Relaxed structures: Ca3CTe

A uniaxial stress strained Ca3CTe along [001]. Positive strain is tensile. Indices refer to the conventional cell of the ordered crystal (Pm-3m). The atoms and the rest of the lattice relaxed, so that the only stress is the imposed one.

Ca3CTe (Pm-3m), -0.75% uniaxial strain along [001], relaxed in PBEsol (VASP):
{"group": "P4/mmm", "cell": {"a": 4.967, "c": 4.922}, "sites": [["C", "1a", 0, 0, 0], ["Ca", "1b", 0, 0, 0.5], ["Ca", "2f", 0, 0.5, 0], ["Te", "1d", 0.5, 0.5, 0.5]]}

Ca3CTe (Pm-3m), -1.5% uniaxial strain along [001], relaxed in PBEsol (VASP):
{"group": "P4/mmm", "cell": {"a": 4.972, "c": 4.885}, "sites": [["C", "1a", 0, 0, 0], ["Ca", "1b", 0, 0, 0.5], ["Ca", "2f", 0, 0.5, 0], ["Te", "1d", 0.5, 0.5, 0.5]]}

Ca3CTe (Pm-3m), -2.25% uniaxial strain along [001], relaxed in PBEsol (VASP):
{"group": "P4/mmm", "cell": {"a": 4.977, "c": 4.847}, "sites": [["C", "1a", 0, 0, 0], ["Ca", "1b", 0, 0, 0.5], ["Ca", "2f", 0, 0.5, 0], ["Te", "1d", 0.5, 0.5, 0.5]]}

Ca3CTe (Pm-3m), -2.25% uniaxial strain along [001], other dimensions held, relaxed in PBEsol (VASP):
{"group": "P4/mmm", "cell": {"a": 4.959, "c": 4.847}, "sites": [["C", "1a", 0, 0, 0], ["Ca", "1b", 0, 0, 0.5], ["Ca", "2f", 0, 0.5, 0], ["Te", "1d", 0.5, 0.5, 0.5]]}
